Relaxed surfaces of AsLiMg2Lu2S4 (C2/m)

Miller indices refer to the conventional cell with roughly a = 12.6 Å, b = 3.8 Å, c = 9.4 Å, beta = 118.9°. A slab's termination, or an adsorbate's site, needn't be the most stable one. Unless it was free, the lattice is the bulk crystal's, which may come from another functional.

A (31-2) slab (4 As, 4 Li, 8 Lu, 8 Mg and 16 S atoms), relaxed in r2SCAN:
40
Lattice="8.5122 0 0 -0.0659 8.6223 0 0 0 23.3786" pbc="T T F"
As 2.559 0.842 7.308
S 4.192 4.336 7.542
S 7.583 2.566 7.635
S 0.896 5.989 7.639
Lu 1.707 3.423 7.713
S 5.947 7.834 7.69
Mg 8.502 0.063 7.826
Mg 5.062 1.723 7.777
Li 6.687 5.147 7.82
Lu 3.47 6.899 7.759
Mg 2.539 0.835 10.09
Li 4.229 4.326 10.16
S 5.013 1.768 10.345
Lu 7.601 2.566 10.301
S 1.657 3.446 10.295
Lu 0.838 6.051 10.326
S 3.387 6.926 10.336
Mg 5.937 7.776 10.27
As 0.038 0.007 10.432
S 6.815 5.146 10.372
As 5.834 7.749 12.947
S 2.486 0.83 13.043
S 7.57 2.609 13.007
S 0.86 5.988 13.033
Lu 5.034 1.704 13.053
S 4.215 4.31 13.083
Lu 6.784 5.19 13.077
Mg 8.382 8.602 13.109
Li 1.644 3.43 13.219
Mg 3.334 6.921 13.288
Lu 2.403 0.857 15.619
Li 7.698 2.609 15.559
Mg 0.811 6.032 15.602
Mg 5.883 7.693 15.553
S 4.976 1.767 15.739
Lu 4.166 4.333 15.665
S 6.802 5.19 15.743
S 8.372 8.544 15.688
S 1.681 3.42 15.837
As 3.314 6.914 16.071

A (101) slab (4 As, 4 Li, 8 Lu, 8 Mg and 16 S atoms), relaxed in r2SCAN:
40
Lattice="3.8215 0 0 0 18.9212 0 0 0 23.5035" pbc="T T F"
As 0 7.597 7.508
S 0 0.094 7.581
S 0 3.82 7.61
S 0 11.352 7.621
S 0 15.02 7.648
Lu 1.911 1.926 7.807
Mg 1.911 5.829 7.807
Mg 1.911 9.363 7.833
Lu 1.911 13.169 7.841
Li 1.911 17.218 7.785
Mg 0 0.069 10.238
Mg 0 3.811 10.295
Lu 0 7.588 10.262
Lu 0 15.235 10.335
S 1.911 17.112 10.344
As 1.911 1.932 10.448
S 1.911 5.654 10.422
Li 0 11.302 10.374
S 1.911 13.31 10.385
S 1.911 9.472 10.459
S 0 7.601 13.045
S 0 3.763 13.118
Li 1.911 5.771 13.13
S 0 11.419 13.081
As 0 15.141 13.056
Lu 1.911 1.838 13.169
Lu 1.911 9.485 13.242
Mg 1.911 13.262 13.208
S 0 18.882 13.159
Mg 1.911 17.004 13.265
Lu 0 3.904 15.663
Mg 0 7.71 15.67
Mg 0 11.244 15.697
Lu 0 15.147 15.696
Li 0 18.776 15.718
S 1.911 2.053 15.855
S 1.911 5.72 15.882
S 1.911 13.253 15.893
S 1.911 16.978 15.922
As 1.911 9.476 15.995

A (201) slab (6 As, 6 Li, 12 Lu, 12 Mg and 24 S atoms), relaxed in r2SCAN:
60
Lattice="7.6429 0 0 1.9107 13.5293 0 0 0 26.6915" pbc="T T F"
Li 7.644 3.706 7.934
S 1.87 2.206 8.066
S 5.778 2.202 8.065
Lu 3.822 0.506 8.609
Lu 7.648 0.432 8.67
S 3.847 12.18 8.776
S 7.624 12.172 8.772
As 3.821 8.542 9.369
As 7.639 8.495 9.378
Mg 1.894 10.306 9.359
Mg 5.744 10.323 9.356
Mg 1.939 6.885 10.048
Mg 5.7 6.884 10.05
S 7.644 4.863 10.11
S 3.823 4.915 10.303
Lu 1.93 3.07 10.644
Lu 5.716 3.069 10.642
S 3.823 1.167 11.068
S 7.645 1.16 11.105
Li 3.83 12.723 11.463
Li 7.638 12.726 11.473
S 1.907 10.941 11.893
S 5.736 10.94 11.901
Lu 3.82 9.063 12.083
Lu 7.642 9.051 12.084
S 1.907 7.196 12.623
S 5.734 7.198 12.625
Mg 3.822 5.326 12.914
Mg 7.642 5.366 12.982
As 1.887 3.524 13.346
As 5.755 3.523 13.346
Mg 7.644 1.681 13.71
Mg 3.821 1.721 13.777
S 3.819 13.378 14.067
S 7.647 13.38 14.068
Lu 1.911 11.525 14.608
Lu 5.734 11.514 14.608
S 3.818 9.637 14.791
S 7.647 9.636 14.799
Li 1.916 7.85 15.218
Li 5.723 7.853 15.228
S 3.82 5.88 15.624
S 7.641 5.887 15.587
Lu 1.927 3.978 16.049
Lu 5.713 3.977 16.048
S 3.82 2.132 16.388
Mg 1.943 0.163 16.642
Mg 5.704 0.162 16.644
S 7.642 2.184 16.581
Mg 3.81 10.253 17.335
Mg 7.66 10.27 17.333
As 5.732 12.034 17.323
As 1.915 12.081 17.313
S 1.93 8.404 17.92
S 5.706 8.397 17.915
Lu 7.638 6.615 18.021
Lu 3.821 6.541 18.082
S 1.865 4.845 18.626
S 5.773 4.841 18.626
Li 7.642 3.341 18.757

A (001) slab (4 As, 4 Li, 8 Lu, 8 Mg and 16 S atoms), relaxed in r2SCAN:
40
Lattice="6.5765 0 0 2.2206 7.3132 0 0 0 31.6535" pbc="T T F"
Li 5.01 0.484 7.998
S 6.871 1.871 8.353
S 7.989 5.603 8.37
Lu 2.211 3.332 9.342
Lu 3.402 6.948 9.4
S 3.485 0.965 9.834
S 4.511 4.601 10.066
Mg 5.649 2.301 10.654
Mg 6.752 5.918 10.697
As 0.036 0.008 11.745
As 1.137 3.63 11.737
Mg 3.337 4.97 12.461
Mg 2.154 1.348 12.67
S 5.449 6.342 13.334
S 4.321 2.673 13.371
Lu 5.41 0.35 14.156
Lu 6.51 4.018 14.165
S 1.008 1.695 15.029
S 2.118 5.344 15.021
Li 3.263 3.042 15.813
Li 4.338 6.631 15.841
S 4.373 0.665 16.624
S 5.483 4.329 16.632
Lu 6.547 2.01 17.497
Lu 7.668 5.655 17.488
S 2.152 3.331 18.319
S 3.28 7 18.282
Mg 3.226 1.012 18.983
Mg 4.264 4.703 19.193
As 5.345 2.352 19.908
As 6.464 6.043 19.916
Mg 6.309 0.059 20.999
Mg 7.426 3.755 20.956
S 3.091 5.072 21.587
S 1.896 1.395 21.819
Lu 4.199 2.725 22.254
Lu 5.39 6.341 22.312
S 5.086 0.489 23.3
S 6.189 4.07 23.284
Li 6.947 1.876 23.655
